Relaxed structures: amorphous Zn0.6Sn0.4O1.4 on GaN

The learned potential PET-MAD made the insulator by melting and quenching. DFT then relaxed each cell, the stacks only partly.

A periodic stack with two interfaces, and hydrogen caps where the channel is cut (Ga120H18N120O86Sn22Zn33), relaxed in r2SCAN:
399
Lattice="9.5674 5.5237 0 -9.5674 5.5237 0 0 0 48.315" pbc="T T T"
Ga -9.527 5.507 0.017
Ga -6.332 5.53 0.007
Ga -3.154 5.548 0.001
Ga 3.192 5.508 0.028
Ga 1.601 2.761 0.05
Ga 4.784 2.77 0.051
Ga -1.528 8.304 0.061
N 0.002 1.83 0.614
N -7.925 4.606 0.638
N -4.751 4.599 0.612
N -1.566 4.611 0.623
N 4.816 4.612 0.625
N 6.383 7.343 0.642
N -3.152 7.393 0.643
N 0.067 7.379 0.63
N 3.223 7.359 0.642
N 1.59 4.592 0.663
N -6.372 7.361 0.661
N -1.554 10.136 0.657
Ga -0.005 1.841 2.581
Ga -7.967 4.602 2.593
Ga -4.779 4.598 2.575
Ga -1.589 4.603 2.576
Ga 1.591 4.604 2.6
Ga 4.792 4.609 2.583
Ga 7.974 4.609 2.599
Ga -6.379 7.363 2.607
Ga -3.184 7.367 2.597
Ga 0.014 7.365 2.589
Ga 3.197 7.367 2.587
Ga 6.376 7.362 2.578
N 0 0 3.237
N -4.784 2.762 3.237
N -1.595 2.762 3.237
N 1.595 2.762 3.237
N 4.784 2.762 3.237
N -6.378 5.524 3.237
N -3.189 5.524 3.237
N 0 5.524 3.237
N 3.189 5.524 3.237
N 6.378 5.524 3.237
N -1.595 8.286 3.237
N 1.595 8.286 3.237
Ga 0 0 5.194
Ga -4.784 2.762 5.194
Ga -1.595 2.762 5.194
Ga 1.595 2.762 5.194
Ga 4.784 2.762 5.194
Ga -6.378 5.524 5.194
Ga -3.189 5.524 5.194
Ga 0 5.524 5.194
Ga 3.189 5.524 5.194
Ga 6.378 5.524 5.194
Ga -1.595 8.286 5.194
Ga 1.595 8.286 5.194
N -3.189 1.841 5.835
N 0 1.841 5.835
N 3.189 1.841 5.835
N -7.973 4.603 5.835
N -4.784 4.603 5.835
N -1.595 4.603 5.835
N 1.595 4.603 5.835
N 4.784 4.603 5.835
N 7.973 4.603 5.835
N -3.189 7.365 5.835
N 0 7.365 5.835
N 3.189 7.365 5.835
Ga -3.189 1.841 7.792
Ga 0 1.841 7.792
Ga 3.189 1.841 7.792
Ga -7.973 4.603 7.792
Ga -4.784 4.603 7.792
Ga -1.595 4.603 7.792
Ga 1.595 4.603 7.792
Ga 4.784 4.603 7.792
Ga 7.973 4.603 7.792
Ga -3.189 7.365 7.792
Ga 0 7.365 7.792
Ga 3.189 7.365 7.792
N 0 0 8.432
N -4.784 2.762 8.432
N -1.595 2.762 8.432
N 1.595 2.762 8.432
N 4.784 2.762 8.432
N -6.378 5.524 8.432
N -3.189 5.524 8.432
N 0 5.524 8.432
N 3.189 5.524 8.432
N 6.378 5.524 8.432
N -1.595 8.286 8.432
N 1.595 8.286 8.432
Ga 0 0 10.389
Ga -4.784 2.762 10.389
Ga -1.595 2.762 10.389
Ga 1.595 2.762 10.389
Ga 4.784 2.762 10.389
Ga -6.378 5.524 10.389
Ga -3.189 5.524 10.389
Ga 0 5.524 10.389
Ga 3.189 5.524 10.389
Ga 6.378 5.524 10.389
Ga -1.595 8.286 10.389
Ga 1.595 8.286 10.389
N -3.189 1.841 11.029
N 0 1.841 11.029
N 3.189 1.841 11.029
N -7.973 4.603 11.029
N -4.784 4.603 11.029
N -1.595 4.603 11.029
N 1.595 4.603 11.029
N 4.784 4.603 11.029
N 7.973 4.603 11.029
N -3.189 7.365 11.029
N 0 7.365 11.029
N 3.189 7.365 11.029
H -3.189 1.841 12.049
H 0 1.841 12.049
H 3.189 1.841 12.049
H -7.973 4.603 12.049
H -1.595 4.603 12.049
H 4.784 4.603 12.049
H -3.189 7.365 12.049
H 0 7.365 12.049
H 3.189 7.365 12.049
H -3.189 1.841 16.009
H 0 1.841 16.009
H 3.189 1.841 16.009
H -7.973 4.603 16.009
H -1.595 4.603 16.009
H 4.784 4.603 16.009
H -3.189 7.365 16.009
H 0 7.365 16.009
H 3.189 7.365 16.009
N -3.189 1.841 17.029
N 0 1.841 17.029
N 3.189 1.841 17.029
N -7.973 4.603 17.029
N -4.784 4.603 17.029
N -1.595 4.603 17.029
N 1.595 4.603 17.029
N 4.784 4.603 17.029
N 7.973 4.603 17.029
N -3.189 7.365 17.029
N 0 7.365 17.029
N 3.189 7.365 17.029
Ga 0 0 17.669
Ga -4.784 2.762 17.669
Ga -1.595 2.762 17.669
Ga 1.595 2.762 17.669
Ga 4.784 2.762 17.669
Ga -6.378 5.524 17.669
Ga -3.189 5.524 17.669
Ga 0 5.524 17.669
Ga 3.189 5.524 17.669
Ga 6.378 5.524 17.669
Ga -1.595 8.286 17.669
Ga 1.595 8.286 17.669
N 0 0 19.626
N -4.784 2.762 19.626
N -1.595 2.762 19.626
N 1.595 2.762 19.626
N 4.784 2.762 19.626
N -6.378 5.524 19.626
N -3.189 5.524 19.626
N 0 5.524 19.626
N 3.189 5.524 19.626
N 6.378 5.524 19.626
N -1.595 8.286 19.626
N 1.595 8.286 19.626
Ga -3.189 1.841 20.266
Ga 0 1.841 20.266
Ga 3.189 1.841 20.266
Ga -7.973 4.603 20.266
Ga -4.784 4.603 20.266
Ga -1.595 4.603 20.266
Ga 1.595 4.603 20.266
Ga 4.784 4.603 20.266
Ga 7.973 4.603 20.266
Ga -3.189 7.365 20.266
Ga 0 7.365 20.266
Ga 3.189 7.365 20.266
N -3.189 1.841 22.223
N 0 1.841 22.223
N 3.189 1.841 22.223
N -7.973 4.603 22.223
N -4.784 4.603 22.223
N -1.595 4.603 22.223
N 1.595 4.603 22.223
N 4.784 4.603 22.223
N 7.973 4.603 22.223
N -3.189 7.365 22.223
N 0 7.365 22.223
N 3.189 7.365 22.223
Ga 0 0 22.863
Ga -4.784 2.762 22.863
Ga -1.595 2.762 22.863
Ga 1.595 2.762 22.863
Ga 4.784 2.762 22.863
Ga -6.378 5.524 22.863
Ga -3.189 5.524 22.863
Ga 0 5.524 22.863
Ga 3.189 5.524 22.863
Ga 6.378 5.524 22.863
Ga -1.595 8.286 22.863
Ga 1.595 8.286 22.863
N 0 0 24.82
N -4.784 2.762 24.82
N -1.595 2.762 24.82
N 1.595 2.762 24.82
N 4.784 2.762 24.82
N -6.378 5.524 24.82
N -3.189 5.524 24.82
N 0 5.524 24.82
N 3.189 5.524 24.82
N 6.378 5.524 24.82
N -1.595 8.286 24.82
N 1.595 8.286 24.82
Ga 3.178 1.841 25.45
Ga 1.593 10.12 25.45
Ga 0.01 1.845 25.455
Ga -4.782 4.603 25.483
Ga -1.6 4.612 25.485
Ga 1.589 4.605 25.487
Ga 4.776 4.609 25.467
Ga -3.182 7.357 25.46
Ga -0.007 7.364 25.495
Ga 3.188 7.365 25.468
Ga 6.369 7.368 25.48
Ga -1.606 10.119 25.458
N 0.023 1.836 27.4
N 3.153 1.83 27.387
N -4.814 4.601 27.449
N -1.633 4.613 27.447
N 1.563 4.609 27.443
N 4.737 4.603 27.419
N 7.923 4.584 27.397
N -3.195 7.331 27.401
N 3.168 7.363 27.413
N 6.339 7.38 27.442
N 1.567 10.103 27.394
N -0.037 7.371 27.458
Ga -0.037 11.02 27.946
Ga -1.595 2.761 27.995
Ga -6.428 5.523 28.016
Ga -4.795 8.255 27.951
Ga 1.611 2.779 28.095
Ga -3.226 5.518 28.12
Ga -0.034 5.535 28.135
Ga 3.15 5.542 28.075
Ga 6.327 5.511 28.067
Ga -1.655 8.277 28.1
Ga 1.583 8.271 28.062
Ga 4.733 8.281 28.106
O -1.317 2.613 29.809
O -4.83 8.139 29.759
O -0.084 10.912 29.827
O -0.063 5.353 29.939
O -6.603 5.485 29.882
O 3.136 5.629 29.943
O 6.387 5.557 29.881
O 1.533 8.226 29.915
O 1.785 2.803 30
O -3.469 5.605 30.005
O -1.764 8.235 29.97
O 4.388 8.438 29.951
Zn 1.534 0.917 30.694
Zn 0.12 3.595 30.716
Zn 3.619 3.897 30.712
Sn 7.934 6.413 30.744
Zn -0.102 9.01 30.694
Sn -5.077 4.748 30.939
Sn -3.457 7.613 31.138
Sn 2.849 7.286 31.152
Zn -0.588 6.025 31.614
O -3.047 1.932 31.846
O 5.144 3.731 32.035
O 0.204 1.322 32.053
O -4.941 6.398 32.127
O -5.901 3.492 32.331
O 1.117 6.87 32.279
O 7.556 5.179 32.4
O -2.016 7.019 32.417
O 0.478 9.576 32.458
O -0.603 4.036 32.565
O 3.676 6.061 32.585
Sn 5.601 5.629 32.679
Sn -2.236 3.03 33.298
Sn 9.154 5.527 33.615
Zn 0.754 2.664 33.652
O -3.443 4.492 33.801
Sn 0.408 8.034 33.758
O 2.593 3.006 33.862
Zn -5.611 7.056 33.927
Zn -2.446 6.206 34.198
O 5.545 7.435 34.178
Sn -5.313 3.582 34.289
O -1.028 1.905 34.358
Zn 3.22 4.691 34.398
O 5.375 4.881 34.619
O 2.168 8.587 34.688
O -0.968 9.427 34.698
O -0.591 6.703 34.825
O -8.521 6.018 34.856
O -3.914 7.355 34.879
O -5.92 5.32 35.105
Zn -2.86 9.004 35.064
O 3.171 5.894 35.94
Sn -7.679 4.672 35.986
Sn 5.092 6.517 35.971
O -5.069 2.96 36.297
Zn -0.747 7.522 36.629
O -2.46 5.261 36.667
Zn -3.728 6.832 36.784
O -2.478 8.334 36.955
O 0.836 8.734 37.01
Zn 1.973 6.828 37.143
O 6.38 6.071 37.293
Zn -4.002 4.125 37.374
O 0.21 6.087 37.653
O -7.613 5.35 37.905
Zn 6.915 4.407 37.957
O -4.745 5.848 38.108
Sn -1.186 4.803 38.175
O -2.606 3.289 38.437
O 2.451 7.73 38.812
Sn 1.119 9.236 39.086
O -0.824 9.806 39.09
O -0.149 3.238 39.165
Sn -6.3 6.158 39.254
O 2.916 2.589 39.584
O 5.875 4.255 39.662
O -1.78 5.583 39.912
Sn -2.077 2.688 40.249
O -7.254 4.84 40.445
Zn 2.205 6.788 40.442
Sn 1.215 3.219 40.644
Zn 4.764 2.944 40.703
Zn 5.051 5.74 40.745
O 6.98 6.364 40.805
Sn -1.882 9.96 40.786
O 0.618 7.947 40.902
O -5.068 6.398 41.03
Zn -3.345 5.345 41.095
O -3.648 3.46 41.186
O 1.656 5.043 41.183
Zn -0.963 6.808 41.184
O 3.806 6.945 41.549
O -2.462 8.185 41.464
O -0.691 2.908 41.723
O 1.611 1.683 41.867
O -0.377 10.463 41.957
O 4.518 4.291 42.064
Sn -6.53 5.96 42.507
Zn 0.897 9.08 42.468
O -2.068 5.855 42.645
Zn -0.226 1.198 42.706
Zn 2.927 5.51 42.708
Zn 5.143 7.929 42.699
Zn -3.214 7.38 43.106
Zn -1.463 4.117 43.316
O -6.928 4.146 43.356
O -5.102 6.741 43.779
O -3.114 3.233 43.959
Zn 4.975 4.462 43.995
O 4.903 6.422 44.126
O 1.861 6.343 44.217
O -1.303 0.767 44.324
O 0.136 3.657 44.302
O -7.798 6.414 44.316
O 3.121 3.705 44.38
O -2.978 8.891 44.377
O 0.17 9.054 44.398
Zn 6.485 7.053 45.208
Sn 3.257 1.932 45.347
Sn -7.804 4.602 45.303
Sn 1.557 4.647 45.338
Sn -1.474 10.029 45.308
Zn -0.208 2.098 45.457
Zn 3.545 7.04 45.461
Zn 0.391 7.366 45.476
Zn -3.36 4.021 45.672
Zn -3.1 7.473 45.852
O 6.659 5.413 46.433
O -6.433 5.636 46.438
O 0.172 5.692 46.444
O 4.863 8.22 46.416
O 1.905 8.404 46.409
O -1.769 2.723 46.468
O 1.613 2.766 46.475
O 3.038 5.479 46.537
O -3.128 5.681 46.477
O -4.825 8.101 46.528
O -1.404 8.303 46.5
O 0.139 10.868 46.454
Ga -1.614 2.756 48.284
Ga 0.023 5.538 48.288
Ga 6.423 5.517 48.268
Ga 1.674 8.297 48.305
Ga 4.809 8.263 48.259
